Relaxed structures from a DFT study of HF adsorbed on bare TaC(100)

They can include metastable forms and reference structures, such as a clean host or a free molecule. Learned potentials proposed many of the starting structures, and made any amorphous part.

A slab (C52FHTa52), relaxed in r2SCAN+rVV10 with the first 52 atoms held:
106
Lattice="11.3545 0 0 0 11.3545 0 0 0 24" pbc="T T F"
C 0 0 5
Ta 2.184 0.437 5
C 4.367 0.873 5
Ta 6.551 1.31 5
C 8.734 1.747 5
Ta 10.918 2.184 5
C 1.747 2.62 5
Ta 3.93 3.057 5
C 6.114 3.494 5
Ta 8.298 3.93 5
C 10.481 4.367 5
Ta 1.31 4.804 5
C 3.494 5.241 5
Ta 5.677 5.677 5
C 7.861 6.114 5
Ta 10.044 6.551 5
C 0.873 6.987 5
Ta 3.057 7.424 5
C 5.241 7.861 5
Ta 7.424 8.298 5
C 9.608 8.734 5
Ta 0.437 9.171 5
C 2.62 9.608 5
Ta 4.804 10.044 5
C 6.987 10.481 5
Ta 9.171 10.918 5
Ta 0 0 7.227
C 2.184 0.437 7.227
Ta 4.367 0.873 7.227
C 6.551 1.31 7.227
Ta 8.734 1.747 7.227
C 10.918 2.184 7.227
Ta 1.747 2.62 7.227
C 3.93 3.057 7.227
Ta 6.114 3.494 7.227
C 8.298 3.93 7.227
Ta 10.481 4.367 7.227
C 1.31 4.804 7.227
Ta 3.494 5.241 7.227
C 5.677 5.677 7.227
Ta 7.861 6.114 7.227
C 10.044 6.551 7.227
Ta 0.873 6.987 7.227
C 3.057 7.424 7.227
Ta 5.241 7.861 7.227
C 7.424 8.298 7.227
Ta 9.608 8.734 7.227
C 0.437 9.171 7.227
Ta 2.62 9.608 7.227
C 4.804 10.044 7.227
Ta 6.987 10.481 7.227
C 9.171 10.918 7.227
Ta 2.182 0.44 9.387
Ta 6.552 1.309 9.384
Ta 10.919 2.185 9.386
Ta 3.93 3.058 9.384
Ta 8.299 3.928 9.388
Ta 1.309 4.803 9.387
Ta 5.673 5.697 9.396
Ta 10.044 6.551 9.387
Ta 3.074 7.428 9.402
Ta 7.406 8.293 9.406
Ta 0.438 9.17 9.384
Ta 4.809 10.025 9.396
Ta 9.174 10.918 9.389
C 0 -0.001 9.475
C 4.368 0.869 9.476
C 8.734 1.746 9.474
C 1.748 2.621 9.474
C 6.113 3.498 9.475
C 10.482 4.369 9.475
C 3.492 5.24 9.475
C 7.861 6.112 9.474
C 0.877 6.988 9.475
C 5.24 7.861 9.456
C 9.605 8.733 9.481
C 2.62 9.61 9.475
C 6.989 10.481 9.475
Ta -0.001 0.004 11.538
Ta 4.367 0.875 11.537
Ta 8.737 1.752 11.536
Ta 1.748 2.618 11.537
Ta 6.113 3.491 11.536
Ta 10.487 4.367 11.537
Ta 3.49 5.231 11.537
Ta 7.868 6.1 11.534
Ta 0.879 6.987 11.537
Ta 9.623 8.736 11.542
Ta 2.613 9.616 11.537
Ta 6.992 10.495 11.534
Ta 5.209 7.855 11.567
C 2.185 0.438 11.716
C 6.552 1.31 11.717
C 10.918 2.183 11.718
C 3.931 3.058 11.715
C 8.298 3.931 11.718
C 1.31 4.803 11.715
C 5.678 5.67 11.698
C 10.047 6.549 11.712
C 3.055 7.424 11.726
C 0.436 9.171 11.72
C 4.802 10.052 11.698
C 9.174 10.919 11.712
C 7.435 8.3 11.751
H 6.653 8.143 13.467
F 5.804 7.973 13.911

A slab (C52FHTa52), relaxed in r2SCAN+rVV10 with the first 52 atoms held:
106
Lattice="11.3545 0 0 0 11.3545 0 0 0 24" pbc="T T F"
C 0 0 5
Ta 2.184 0.437 5
C 4.367 0.873 5
Ta 6.551 1.31 5
C 8.734 1.747 5
Ta 10.918 2.184 5
C 1.747 2.62 5
Ta 3.93 3.057 5
C 6.114 3.494 5
Ta 8.298 3.93 5
C 10.481 4.367 5
Ta 1.31 4.804 5
C 3.494 5.241 5
Ta 5.677 5.677 5
C 7.861 6.114 5
Ta 10.044 6.551 5
C 0.873 6.987 5
Ta 3.057 7.424 5
C 5.241 7.861 5
Ta 7.424 8.298 5
C 9.608 8.734 5
Ta 0.437 9.171 5
C 2.62 9.608 5
Ta 4.804 10.044 5
C 6.987 10.481 5
Ta 9.171 10.918 5
Ta 0 0 7.227
C 2.184 0.437 7.227
Ta 4.367 0.873 7.227
C 6.551 1.31 7.227
Ta 8.734 1.747 7.227
C 10.918 2.184 7.227
Ta 1.747 2.62 7.227
C 3.93 3.057 7.227
Ta 6.114 3.494 7.227
C 8.298 3.93 7.227
Ta 10.481 4.367 7.227
C 1.31 4.804 7.227
Ta 3.494 5.241 7.227
C 5.677 5.677 7.227
Ta 7.861 6.114 7.227
C 10.044 6.551 7.227
Ta 0.873 6.987 7.227
C 3.057 7.424 7.227
Ta 5.241 7.861 7.227
C 7.424 8.298 7.227
Ta 9.608 8.734 7.227
C 0.437 9.171 7.227
Ta 2.62 9.608 7.227
C 4.804 10.044 7.227
Ta 6.987 10.481 7.227
C 9.171 10.918 7.227
Ta 2.183 0.438 9.384
Ta 6.553 1.307 9.387
Ta 10.915 2.183 9.389
Ta 3.925 3.076 9.396
Ta 8.297 3.932 9.384
Ta 1.328 4.809 9.406
Ta 5.66 5.673 9.402
Ta 10.045 6.55 9.387
Ta 3.061 7.405 9.396
Ta 7.426 8.299 9.387
Ta 0.435 9.173 9.388
Ta 4.804 10.043 9.384
Ta 9.17 10.917 9.386
C 0 0.001 9.474
C 4.366 0.877 9.475
C 8.734 1.748 9.475
C 1.745 2.62 9.474
C 6.114 3.491 9.475
C 10.484 4.368 9.481
C 3.495 5.241 9.456
C 7.858 6.113 9.474
C 0.874 6.99 9.474
C 5.242 7.862 9.476
C 9.607 8.733 9.475
C 2.621 9.604 9.475
C 6.986 10.48 9.474
Ta 4.367 0.872 11.536
Ta 8.735 1.743 11.538
Ta 1.743 2.606 11.534
Ta 6.121 3.485 11.537
Ta 10.466 4.366 11.542
Ta 7.855 6.114 11.537
Ta 0.866 7.002 11.534
Ta 5.244 7.87 11.538
Ta 9.601 8.735 11.537
Ta 2.621 9.611 11.536
Ta 6.987 10.484 11.537
Ta 11.352 11.349 11.536
Ta 3.525 5.247 11.567
C 2.182 0.437 11.717
C 6.549 1.309 11.716
C 10.915 2.182 11.712
C 3.933 3.049 11.697
C 8.298 3.93 11.72
C 5.679 5.678 11.727
C 10.042 6.553 11.712
C 3.056 7.431 11.697
C 7.425 8.298 11.715
C 0.437 9.17 11.718
C 4.803 10.044 11.715
C 9.17 10.918 11.718
C 1.299 4.801 11.751
H 2.084 4.958 13.466
F 2.933 5.128 13.911

A slab (C52FHTa52), relaxed in r2SCAN+rVV10 with the first 52 atoms held:
106
Lattice="11.3545 0 0 0 11.3545 0 0 0 24" pbc="T T F"
C 0 0 5
Ta 2.184 0.437 5
C 4.367 0.873 5
Ta 6.551 1.31 5
C 8.734 1.747 5
Ta 10.918 2.184 5
C 1.747 2.62 5
Ta 3.93 3.057 5
C 6.114 3.494 5
Ta 8.298 3.93 5
C 10.481 4.367 5
Ta 1.31 4.804 5
C 3.494 5.241 5
Ta 5.677 5.677 5
C 7.861 6.114 5
Ta 10.044 6.551 5
C 0.873 6.987 5
Ta 3.057 7.424 5
C 5.241 7.861 5
Ta 7.424 8.298 5
C 9.608 8.734 5
Ta 0.437 9.171 5
C 2.62 9.608 5
Ta 4.804 10.044 5
C 6.987 10.481 5
Ta 9.171 10.918 5
Ta 0 0 7.227
C 2.184 0.437 7.227
Ta 4.367 0.873 7.227
C 6.551 1.31 7.227
Ta 8.734 1.747 7.227
C 10.918 2.184 7.227
Ta 1.747 2.62 7.227
C 3.93 3.057 7.227
Ta 6.114 3.494 7.227
C 8.298 3.93 7.227
Ta 10.481 4.367 7.227
C 1.31 4.804 7.227
Ta 3.494 5.241 7.227
C 5.677 5.677 7.227
Ta 7.861 6.114 7.227
C 10.044 6.551 7.227
Ta 0.873 6.987 7.227
C 3.057 7.424 7.227
Ta 5.241 7.861 7.227
C 7.424 8.298 7.227
Ta 9.608 8.734 7.227
C 0.437 9.171 7.227
Ta 2.62 9.608 7.227
C 4.804 10.044 7.227
Ta 6.987 10.481 7.227
C 9.171 10.918 7.227
Ta 2.188 0.418 9.396
Ta 6.552 1.311 9.387
Ta 10.916 2.186 9.388
Ta 3.931 3.056 9.384
Ta 8.297 3.929 9.386
Ta 1.309 4.805 9.384
Ta 5.679 5.674 9.387
Ta 10.042 6.55 9.389
Ta 3.052 7.442 9.396
Ta 7.423 8.299 9.384
Ta 0.454 9.175 9.406
Ta 4.787 10.04 9.401
Ta 9.172 10.917 9.387
C 0 0.002 9.474
C 4.368 0.874 9.476
C 8.734 1.745 9.475
C 1.748 2.617 9.475
C 6.113 3.493 9.474
C 10.481 4.368 9.474
C 3.492 5.244 9.476
C 7.861 6.114 9.475
C 0.872 6.987 9.475
C 5.241 7.859 9.475
C 9.611 8.736 9.48
C 2.621 9.608 9.456
C 6.984 10.48 9.475
Ta 11.347 0.014 11.534
Ta 4.37 0.883 11.538
Ta 8.728 1.747 11.537
Ta 1.748 2.623 11.536
Ta 6.113 3.496 11.537
Ta 10.479 4.362 11.536
Ta 3.494 5.239 11.536
Ta 7.862 6.11 11.538
Ta 0.869 6.973 11.534
Ta 5.248 7.852 11.537
Ta 9.593 8.733 11.542
Ta 6.982 10.482 11.537
Ta 2.651 9.613 11.566
C 2.183 0.444 11.697
C 6.551 1.31 11.716
C 10.918 2.183 11.718
C 3.93 3.056 11.716
C 8.297 3.931 11.717
C 1.309 4.804 11.717
C 5.676 5.677 11.716
C 10.042 6.549 11.712
C 3.059 7.416 11.697
C 7.425 8.297 11.72
C 4.805 10.045 11.725
C 9.168 10.92 11.712
C 0.426 9.169 11.75
H 1.215 9.32 13.472
F 2.065 9.492 13.914

A slab (C52FHTa52), relaxed in r2SCAN+rVV10 with the first 52 atoms held:
106
Lattice="11.3545 0 0 0 11.3545 0 0 0 24" pbc="T T F"
C 0 0 5
Ta 2.184 0.437 5
C 4.367 0.873 5
Ta 6.551 1.31 5
C 8.734 1.747 5
Ta 10.918 2.184 5
C 1.747 2.62 5
Ta 3.93 3.057 5
C 6.114 3.494 5
Ta 8.298 3.93 5
C 10.481 4.367 5
Ta 1.31 4.804 5
C 3.494 5.241 5
Ta 5.677 5.677 5
C 7.861 6.114 5
Ta 10.044 6.551 5
C 0.873 6.987 5
Ta 3.057 7.424 5
C 5.241 7.861 5
Ta 7.424 8.298 5
C 9.608 8.734 5
Ta 0.437 9.171 5
C 2.62 9.608 5
Ta 4.804 10.044 5
C 6.987 10.481 5
Ta 9.171 10.918 5
Ta 0 0 7.227
C 2.184 0.437 7.227
Ta 4.367 0.873 7.227
C 6.551 1.31 7.227
Ta 8.734 1.747 7.227
C 10.918 2.184 7.227
Ta 1.747 2.62 7.227
C 3.93 3.057 7.227
Ta 6.114 3.494 7.227
C 8.298 3.93 7.227
Ta 10.481 4.367 7.227
C 1.31 4.804 7.227
Ta 3.494 5.241 7.227
C 5.677 5.677 7.227
Ta 7.861 6.114 7.227
C 10.044 6.551 7.227
Ta 0.873 6.987 7.227
C 3.057 7.424 7.227
Ta 5.241 7.861 7.227
C 7.424 8.298 7.227
Ta 9.608 8.734 7.227
C 0.437 9.171 7.227
Ta 2.62 9.608 7.227
C 4.804 10.044 7.227
Ta 6.987 10.481 7.227
C 9.171 10.918 7.227
Ta 2.186 0.429 9.385
Ta 6.55 1.31 9.384
Ta 10.918 2.183 9.393
Ta 3.937 3.053 9.386
Ta 8.29 3.925 9.383
Ta 1.301 4.84 9.393
Ta 5.676 5.675 9.378
Ta 10.091 6.561 9.4
Ta 3.008 7.413 9.402
Ta 7.431 8.303 9.392
Ta 0.445 9.135 9.398
Ta 4.806 10.049 9.397
Ta 9.168 10.922 9.388
C 4.366 0.874 9.471
C 8.734 1.747 9.471
C 1.747 2.627 9.468
C 6.114 3.495 9.471
C 10.477 4.365 9.47
C 3.496 5.238 9.471
C 7.869 6.115 9.471
C 0.872 6.988 9.502
C 5.235 7.859 9.468
C 9.61 8.737 9.473
C 2.622 9.605 9.472
C 6.986 10.482 9.469
C 0.003 11.345 9.465
Ta 11.343 0.08 11.515
Ta 4.37 0.89 11.536
Ta 8.721 1.748 11.535
Ta 1.755 2.627 11.525
Ta 6.118 3.493 11.534
Ta 10.46 4.342 11.534
Ta 3.523 5.23 11.532
Ta 7.853 6.101 11.528
Ta 5.262 7.854 11.528
Ta 9.536 8.731 11.526
Ta 2.689 9.624 11.527
Ta 6.97 10.49 11.536
C 2.187 0.437 11.706
C 6.553 1.311 11.717
C 10.918 2.193 11.737
C 3.931 3.053 11.717
C 8.295 3.933 11.714
C 1.313 4.792 11.702
C 5.675 5.675 11.711
C 10.031 6.55 11.68
C 3.069 7.423 11.679
C 7.423 8.295 11.729
C 4.809 10.043 11.737
C 9.173 10.924 11.711
Ta 0.893 6.886 11.782
C 0.432 9.209 11.818
H 0.417 9.094 12.925
F 0.861 7.031 13.699

A slab (C52FHTa52), relaxed in rev-vdW-DF2 with the first 52 atoms held:
106
Lattice="11.3795 0 0 0 11.3795 0 0 0 24.0528" pbc="T T F"
C 0 0 5.011
Ta 2.189 0.438 5.011
C 4.377 0.875 5.011
Ta 6.565 1.313 5.011
C 8.753 1.751 5.011
Ta 10.942 2.189 5.011
C 1.751 2.626 5.011
Ta 3.939 3.064 5.011
C 6.128 3.502 5.011
Ta 8.316 3.939 5.011
C 10.504 4.377 5.011
Ta 1.313 4.815 5.011
C 3.502 5.253 5.011
Ta 5.69 5.69 5.011
C 7.878 6.128 5.011
Ta 10.066 6.565 5.011
C 0.875 7.002 5.011
Ta 3.064 7.44 5.011
C 5.253 7.878 5.011
Ta 7.44 8.316 5.011
C 9.629 8.753 5.011
Ta 0.438 9.191 5.011
C 2.626 9.629 5.011
Ta 4.815 10.066 5.011
C 7.002 10.504 5.011
Ta 9.191 10.942 5.011
Ta 0 0 7.243
C 2.189 0.438 7.243
Ta 4.377 0.875 7.243
C 6.565 1.313 7.243
Ta 8.753 1.751 7.243
C 10.942 2.189 7.243
Ta 1.751 2.626 7.243
C 3.939 3.064 7.243
Ta 6.128 3.502 7.243
C 8.316 3.939 7.243
Ta 10.504 4.377 7.243
C 1.313 4.815 7.243
Ta 3.502 5.253 7.243
C 5.69 5.69 7.243
Ta 7.878 6.128 7.243
C 10.066 6.565 7.243
Ta 0.875 7.002 7.243
C 3.064 7.44 7.243
Ta 5.253 7.878 7.243
C 7.44 8.316 7.243
Ta 9.629 8.753 7.243
C 0.438 9.191 7.243
Ta 2.626 9.629 7.243
C 4.815 10.066 7.243
Ta 7.002 10.504 7.243
C 9.191 10.942 7.243
Ta 2.188 0.438 9.409
Ta 6.566 1.31 9.412
Ta 10.94 2.188 9.413
Ta 3.935 3.079 9.418
Ta 8.316 3.94 9.409
Ta 1.328 4.819 9.429
Ta 5.676 5.686 9.422
Ta 10.066 6.564 9.411
Ta 3.067 7.425 9.418
Ta 7.441 8.317 9.411
Ta 0.437 9.193 9.412
Ta 4.815 10.066 9.409
Ta 9.19 10.941 9.411
C 0 0.001 9.495
C 4.376 0.879 9.496
C 8.753 1.751 9.496
C 1.749 2.626 9.495
C 6.128 3.499 9.496
C 10.507 4.378 9.5
C 3.503 5.252 9.478
C 7.875 6.127 9.496
C 0.875 7.005 9.495
C 5.253 7.879 9.496
C 9.629 8.752 9.495
C 2.627 9.625 9.495
C 7.002 10.503 9.495
Ta 4.377 0.874 11.566
Ta 8.754 1.748 11.567
Ta 1.748 2.612 11.563
Ta 6.133 3.494 11.566
Ta 10.491 4.375 11.57
Ta 3.528 5.257 11.59
Ta 7.874 6.128 11.567
Ta 0.868 7.016 11.563
Ta 5.255 7.886 11.567
Ta 9.624 8.754 11.566
Ta 2.627 9.631 11.566
Ta 7.002 10.506 11.567
Ta 11.377 11.375 11.566
C 2.187 0.438 11.741
C 6.564 1.312 11.739
C 10.939 2.187 11.736
C 3.942 3.057 11.722
C 8.316 3.938 11.743
C 5.691 5.69 11.747
C 10.064 6.567 11.736
C 3.064 7.447 11.722
C 7.441 8.316 11.739
C 0.437 9.191 11.741
C 4.814 10.066 11.739
C 9.19 10.942 11.741
C 1.303 4.812 11.772
H 2.054 4.969 13.504
F 2.899 5.137 13.982

A slab (C52FHTa52), relaxed in vdW-DF2 with the first 52 atoms held:
106
Lattice="11.6168 0 0 0 11.6168 0 0 0 24.5544" pbc="T T F"
C 0 0 5.115
Ta 2.235 0.447 5.115
C 4.468 0.893 5.115
Ta 6.702 1.34 5.115
C 8.936 1.787 5.115
Ta 11.17 2.235 5.115
C 1.787 2.68 5.115
Ta 4.021 3.128 5.115
C 6.255 3.575 5.115
Ta 8.49 4.021 5.115
C 10.723 4.468 5.115
Ta 1.34 4.915 5.115
C 3.575 5.362 5.115
Ta 5.808 5.808 5.115
C 8.043 6.255 5.115
Ta 10.276 6.702 5.115
C 0.893 7.148 5.115
Ta 3.128 7.596 5.115
C 5.362 8.043 5.115
Ta 7.596 8.49 5.115
C 9.83 8.936 5.115
Ta 0.447 9.383 5.115
C 2.68 9.83 5.115
Ta 4.915 10.276 5.115
C 7.148 10.723 5.115
Ta 9.383 11.17 5.115
Ta 0 0 7.394
C 2.235 0.447 7.394
Ta 4.468 0.893 7.394
C 6.702 1.34 7.394
Ta 8.936 1.787 7.394
C 11.17 2.235 7.394
Ta 1.787 2.68 7.394
C 4.021 3.128 7.394
Ta 6.255 3.575 7.394
C 8.49 4.021 7.394
Ta 10.723 4.468 7.394
C 1.34 4.915 7.394
Ta 3.575 5.362 7.394
C 5.808 5.808 7.394
Ta 8.043 6.255 7.394
C 10.276 6.702 7.394
Ta 0.893 7.148 7.394
C 3.128 7.596 7.394
Ta 5.362 8.043 7.394
C 7.596 8.49 7.394
Ta 9.83 8.936 7.394
C 0.447 9.383 7.394
Ta 2.68 9.83 7.394
C 4.915 10.276 7.394
Ta 7.148 10.723 7.394
C 9.383 11.17 7.394
Ta 2.234 0.446 9.593
Ta 6.704 1.337 9.596
Ta 11.168 2.234 9.598
Ta 4.016 3.144 9.605
Ta 8.49 4.023 9.593
Ta 1.355 4.919 9.609
Ta 5.794 5.804 9.606
Ta 10.275 6.7 9.596
Ta 3.131 7.579 9.605
Ta 7.597 8.49 9.596
Ta 0.446 9.386 9.596
Ta 4.915 10.278 9.592
Ta 9.382 11.169 9.595
C 0 0 9.714
C 4.467 0.897 9.716
C 8.936 1.788 9.716
C 1.785 2.68 9.715
C 6.257 3.572 9.715
C 10.726 4.469 9.721
C 3.575 5.362 9.694
C 8.039 6.255 9.716
C 0.893 7.151 9.715
C 5.363 8.044 9.716
C 9.829 8.934 9.715
C 2.682 9.826 9.715
C 7.148 10.723 9.715
Ta 4.467 0.893 11.814
Ta 8.939 1.783 11.816
Ta 1.782 2.668 11.812
Ta 6.263 3.564 11.814
Ta 10.712 4.468 11.82
Ta 3.602 5.367 11.83
Ta 8.037 6.255 11.816
Ta 0.886 7.161 11.812
Ta 5.365 8.053 11.814
Ta 9.822 8.936 11.815
Ta 2.682 9.831 11.814
Ta 7.149 10.727 11.815
Ta 11.614 11.61 11.814
C 2.233 0.448 11.985
C 6.701 1.34 11.984
C 11.168 2.232 11.98
C 4.024 3.122 11.966
C 8.49 4.021 11.988
C 1.333 4.913 12.017
C 5.808 5.809 11.988
C 10.274 6.704 11.981
C 3.128 7.601 11.966
C 7.596 8.489 11.983
C 0.447 9.382 11.985
C 4.915 10.276 11.984
C 9.382 11.17 11.986
H 2.131 5.072 14.006
F 3.001 5.247 14.382

A slab (C52FHTa52), relaxed in RPBE with the first 52 atoms held:
106
Lattice="11.4601 0 0 0 11.4601 0 0 0 24.2232" pbc="T T F"
C 0 0 5.047
Ta 2.204 0.441 5.047
C 4.408 0.881 5.047
Ta 6.612 1.322 5.047
C 8.815 1.763 5.047
Ta 11.02 2.204 5.047
C 1.763 2.644 5.047
Ta 3.966 3.085 5.047
C 6.171 3.526 5.047
Ta 8.375 3.966 5.047
C 10.579 4.408 5.047
Ta 1.322 4.849 5.047
C 3.526 5.29 5.047
Ta 5.73 5.73 5.047
C 7.934 6.171 5.047
Ta 10.137 6.612 5.047
C 0.881 7.052 5.047
Ta 3.085 7.493 5.047
C 5.29 7.934 5.047
Ta 7.493 8.375 5.047
C 9.697 8.815 5.047
Ta 0.441 9.256 5.047
C 2.644 9.697 5.047
Ta 4.849 10.137 5.047
C 7.052 10.579 5.047
Ta 9.256 11.02 5.047
Ta 0 0 7.294
C 2.204 0.441 7.294
Ta 4.408 0.881 7.294
C 6.612 1.322 7.294
Ta 8.815 1.763 7.294
C 11.02 2.204 7.294
Ta 1.763 2.644 7.294
C 3.966 3.085 7.294
Ta 6.171 3.526 7.294
C 8.375 3.966 7.294
Ta 10.579 4.408 7.294
C 1.322 4.849 7.294
Ta 3.526 5.29 7.294
C 5.73 5.73 7.294
Ta 7.934 6.171 7.294
C 10.137 6.612 7.294
Ta 0.881 7.052 7.294
C 3.085 7.493 7.294
Ta 5.29 7.934 7.294
C 7.493 8.375 7.294
Ta 9.697 8.815 7.294
C 0.441 9.256 7.294
Ta 2.644 9.697 7.294
C 4.849 10.137 7.294
Ta 7.052 10.579 7.294
C 9.256 11.02 7.294
Ta 2.204 0.441 9.481
Ta 6.612 1.322 9.48
Ta 11.02 2.205 9.48
Ta 3.966 3.086 9.48
Ta 8.375 3.967 9.481
Ta 1.322 4.848 9.491
Ta 5.73 5.73 9.48
Ta 10.139 6.611 9.48
Ta 3.085 7.492 9.48
Ta 7.493 8.375 9.48
Ta 0.441 9.256 9.481
Ta 4.849 10.138 9.48
Ta 9.256 11.019 9.48
C 0 0 9.557
C 4.408 0.882 9.558
C 8.816 1.763 9.558
C 1.763 2.644 9.558
C 6.171 3.526 9.557
C 10.578 4.408 9.558
C 3.527 5.289 9.558
C 7.934 6.171 9.557
C 0.882 7.053 9.558
C 5.289 7.934 9.558
C 9.697 8.815 9.558
C 2.645 9.697 9.557
C 7.052 10.579 9.557
Ta 4.41 0.881 11.642
Ta 8.815 1.761 11.642
Ta 1.765 2.634 11.642
Ta 6.173 3.525 11.642
Ta 10.568 4.406 11.642
Ta 3.537 5.291 11.642
Ta 7.931 6.172 11.642
Ta 0.88 7.063 11.642
Ta 5.29 7.936 11.642
Ta 9.694 8.816 11.642
Ta 2.646 9.7 11.642
Ta 7.052 10.579 11.642
Ta 11.459 11.457 11.642
C 2.204 0.441 11.831
C 6.611 1.322 11.83
C 11.018 2.203 11.824
C 3.968 3.084 11.824
C 8.375 3.967 11.831
C 5.729 5.73 11.831
C 10.136 6.613 11.824
C 3.087 7.495 11.824
C 7.494 8.375 11.83
C 0.441 9.256 11.831
C 4.849 10.137 11.83
C 9.256 11.02 11.83
C 1.322 4.848 11.856
H 1.318 4.847 13.845
F 1.313 4.847 14.801

A slab (C52FHTa52), relaxed in rev-vdW-DF2 with the first 52 atoms held:
106
Lattice="11.3795 0 0 0 11.3795 0 0 0 24.0528" pbc="T T F"
C 0 0 5.011
Ta 2.189 0.438 5.011
C 4.377 0.875 5.011
Ta 6.565 1.313 5.011
C 8.753 1.751 5.011
Ta 10.942 2.189 5.011
C 1.751 2.626 5.011
Ta 3.939 3.064 5.011
C 6.128 3.502 5.011
Ta 8.316 3.939 5.011
C 10.504 4.377 5.011
Ta 1.313 4.815 5.011
C 3.502 5.253 5.011
Ta 5.69 5.69 5.011
C 7.878 6.128 5.011
Ta 10.066 6.565 5.011
C 0.875 7.002 5.011
Ta 3.064 7.44 5.011
C 5.253 7.878 5.011
Ta 7.44 8.316 5.011
C 9.629 8.753 5.011
Ta 0.438 9.191 5.011
C 2.626 9.629 5.011
Ta 4.815 10.066 5.011
C 7.002 10.504 5.011
Ta 9.191 10.942 5.011
Ta 0 0 7.243
C 2.189 0.438 7.243
Ta 4.377 0.875 7.243
C 6.565 1.313 7.243
Ta 8.753 1.751 7.243
C 10.942 2.189 7.243
Ta 1.751 2.626 7.243
C 3.939 3.064 7.243
Ta 6.128 3.502 7.243
C 8.316 3.939 7.243
Ta 10.504 4.377 7.243
C 1.313 4.815 7.243
Ta 3.502 5.253 7.243
C 5.69 5.69 7.243
Ta 7.878 6.128 7.243
C 10.066 6.565 7.243
Ta 0.875 7.002 7.243
C 3.064 7.44 7.243
Ta 5.253 7.878 7.243
C 7.44 8.316 7.243
Ta 9.629 8.753 7.243
C 0.438 9.191 7.243
Ta 2.626 9.629 7.243
C 4.815 10.066 7.243
Ta 7.002 10.504 7.243
C 9.191 10.942 7.243
Ta 2.191 0.444 9.413
Ta 6.563 1.31 9.407
Ta 10.944 2.185 9.408
Ta 3.937 3.071 9.408
Ta 8.317 3.94 9.408
Ta 1.313 4.808 9.413
Ta 5.675 5.737 9.428
Ta 10.05 6.612 9.419
Ta 3.104 7.45 9.424
Ta 7.437 8.316 9.441
Ta 0.402 9.182 9.42
Ta 4.827 10.016 9.425
Ta 9.204 10.896 9.423
C 4.379 0.868 9.494
C 8.754 1.742 9.494
C 1.752 2.626 9.495
C 6.126 3.509 9.494
C 10.502 4.386 9.494
C 3.5 5.255 9.499
C 7.875 6.126 9.502
C 0.881 7.002 9.494
C 5.26 7.88 9.466
C 9.622 8.752 9.509
C 2.62 9.63 9.498
C 7.004 10.505 9.502
C 0.002 11.377 9.496
Ta 0.004 0.006 11.565
Ta 4.377 0.878 11.56
Ta 8.751 1.758 11.559
Ta 1.753 2.626 11.566
Ta 6.125 3.499 11.56
Ta 10.507 4.372 11.559
Ta 3.5 5.248 11.572
Ta 7.875 6.116 11.574
Ta 0.881 6.997 11.559
Ta 2.628 9.636 11.566
Ta 6.999 10.514 11.574
C 2.19 0.437 11.737
C 6.567 1.314 11.733
C 10.941 2.188 11.736
C 3.939 3.064 11.738
C 8.316 3.938 11.733
C 1.309 4.815 11.736
C 5.69 5.68 11.729
C 10.068 6.555 11.711
C 3.053 7.439 11.724
Ta 5.245 7.878 11.739
C 7.442 8.316 11.704
C 0.449 9.193 11.706
C 4.813 10.078 11.729
C 9.191 10.951 11.712
Ta 9.629 8.751 11.838
H 5.245 7.877 13.561
F 9.644 8.755 13.752

A slab (C52FHTa52), relaxed in vdW-DF2 with the first 52 atoms held:
106
Lattice="11.6168 0 0 0 11.6168 0 0 0 24.5544" pbc="T T F"
C 0 0 5.115
Ta 2.235 0.447 5.115
C 4.468 0.893 5.115
Ta 6.702 1.34 5.115
C 8.936 1.787 5.115
Ta 11.17 2.235 5.115
C 1.787 2.68 5.115
Ta 4.021 3.128 5.115
C 6.255 3.575 5.115
Ta 8.49 4.021 5.115
C 10.723 4.468 5.115
Ta 1.34 4.915 5.115
C 3.575 5.362 5.115
Ta 5.808 5.808 5.115
C 8.043 6.255 5.115
Ta 10.276 6.702 5.115
C 0.893 7.148 5.115
Ta 3.128 7.596 5.115
C 5.362 8.043 5.115
Ta 7.596 8.49 5.115
C 9.83 8.936 5.115
Ta 0.447 9.383 5.115
C 2.68 9.83 5.115
Ta 4.915 10.276 5.115
C 7.148 10.723 5.115
Ta 9.383 11.17 5.115
Ta 0 0 7.394
C 2.235 0.447 7.394
Ta 4.468 0.893 7.394
C 6.702 1.34 7.394
Ta 8.936 1.787 7.394
C 11.17 2.235 7.394
Ta 1.787 2.68 7.394
C 4.021 3.128 7.394
Ta 6.255 3.575 7.394
C 8.49 4.021 7.394
Ta 10.723 4.468 7.394
C 1.34 4.915 7.394
Ta 3.575 5.362 7.394
C 5.808 5.808 7.394
Ta 8.043 6.255 7.394
C 10.276 6.702 7.394
Ta 0.893 7.148 7.394
C 3.128 7.596 7.394
Ta 5.362 8.043 7.394
C 7.596 8.49 7.394
Ta 9.83 8.936 7.394
C 0.447 9.383 7.394
Ta 2.68 9.83 7.394
C 4.915 10.276 7.394
Ta 7.148 10.723 7.394
C 9.383 11.17 7.394
Ta 2.237 0.46 9.598
Ta 6.698 1.339 9.589
Ta 11.173 2.229 9.589
Ta 4.018 3.136 9.589
Ta 8.493 4.02 9.59
Ta 1.339 4.902 9.598
Ta 5.786 5.88 9.619
Ta 10.255 6.774 9.609
Ta 3.185 7.609 9.614
Ta 7.588 8.488 9.64
Ta 0.398 9.37 9.609
Ta 4.932 10.2 9.615
Ta 9.403 11.101 9.614
C 4.471 0.885 9.712
C 8.935 1.778 9.713
C 1.788 2.681 9.715
C 6.255 3.583 9.712
C 10.72 4.479 9.713
C 3.572 5.365 9.72
C 8.038 6.251 9.723
C 0.901 7.146 9.711
C 5.374 8.044 9.671
C 9.819 8.934 9.72
C 2.674 9.832 9.716
C 7.15 10.727 9.723
C 0.003 11.614 9.717
Ta 0.002 0.01 11.814
Ta 4.467 0.899 11.804
Ta 8.934 1.796 11.803
Ta 1.79 2.68 11.815
Ta 6.253 3.568 11.803
Ta 10.727 4.462 11.804
Ta 3.574 5.353 11.82
Ta 8.04 6.237 11.821
Ta 0.901 7.14 11.803
Ta 2.679 9.841 11.81
Ta 7.145 10.739 11.821
C 7.597 8.489 11.944
C 0.454 9.384 11.949
C 2.236 0.445 11.98
C 6.704 1.341 11.976
C 11.169 2.235 11.98
C 4.021 3.128 11.983
C 8.489 4.019 11.976
C 1.336 4.916 11.979
C 5.809 5.801 11.974
C 10.278 6.696 11.956
C 3.12 7.595 11.967
Ta 5.352 8.042 12.046
C 4.912 10.284 11.973
C 9.384 11.176 11.956
Ta 9.832 8.932 12.125
H 5.356 8.043 13.863
F 9.841 8.936 14.066
